Relaxed point defects in Ti2ZnN (Cmcm)

Each is one defect in a periodic cell, named by the atoms that it adds and removes. Nearby atoms may have rearranged, and its site needn't be the most stable one. Unless it was free, the lattice is the bulk crystal's, which may come from another functional.

One Zn vacancy (N16Ti32Zn15), relaxed in r2SCAN:
63
Lattice="-4.4874 -8.1164 0 8.9747 0 -4.1452 5.9832 0 8.2903" pbc="T T T"
Ti 4.487 -6.314 -3.119
N 5.984 -4.878 -3.107
Ti 7.472 -3.424 -3.11
Zn 7.557 -0.671 -3.108
Zn -0.006 -7.515 -1.122
N 4.488 -3.205 -1.066
Zn 2.952 -7.464 -1.044
Zn 6.001 -7.465 -1.028
Ti 0 -4.692 -1.039
Ti 2.993 -4.688 -1.038
Ti 5.982 -4.686 -1.037
N 1.495 -3.244 -1.036
N 7.482 -3.242 -1.037
Ti 2.972 -1.819 -1.041
Ti 6.005 -1.819 -1.042
Ti 8.98 -1.819 -1.015
Ti -1.502 -6.293 1.034
Ti 1.504 -6.296 1.039
Ti 4.484 -6.298 1.021
Ti 7.483 -6.292 1.035
N 0.004 -4.887 1.032
N 2.991 -4.871 1.036
N 5.982 -4.881 1.04
N 8.975 -4.874 1.035
Ti 1.493 -3.433 1.04
Ti 4.489 -3.432 1.028
Ti 7.477 -3.431 1.037
Ti 10.469 -3.435 1.045
Zn 1.465 -0.66 1.041
Zn 7.476 -0.652 1.037
Zn 4.501 -0.649 1.011
Zn 10.457 -0.648 1.062
Zn -0.015 -7.465 3.099
Zn 3.036 -7.463 3.115
Zn 8.924 -7.467 3.113
Ti -0.001 -4.687 3.108
Ti 2.992 -4.69 3.109
Ti 5.984 -4.695 3.111
Ti 8.976 -4.689 3.109
N 1.498 -3.245 3.116
N 4.485 -3.248 3.102
N 7.475 -3.243 3.108
N 10.47 -3.207 3.136
Ti 2.991 -1.821 3.11
Ti 5.976 -1.821 3.093
Ti 8.953 -1.82 3.114
Ti 11.985 -1.82 3.115
Zn 5.986 -7.512 3.193
Ti 1.496 -6.307 5.191
Ti 4.499 -6.302 5.186
Ti 7.464 -6.303 5.18
N 2.995 -4.885 5.182
N 5.979 -4.871 5.181
N 8.97 -4.889 5.181
Ti 10.471 -3.465 5.181
Ti 4.489 -3.429 5.177
Ti 7.485 -3.423 5.181
Zn 4.52 -0.656 5.177
Zn 7.398 -0.668 5.18
Zn 3.042 -7.468 7.25
Ti 2.991 -4.688 7.254
N 4.487 -3.245 7.251
Ti 5.983 -1.82 7.254
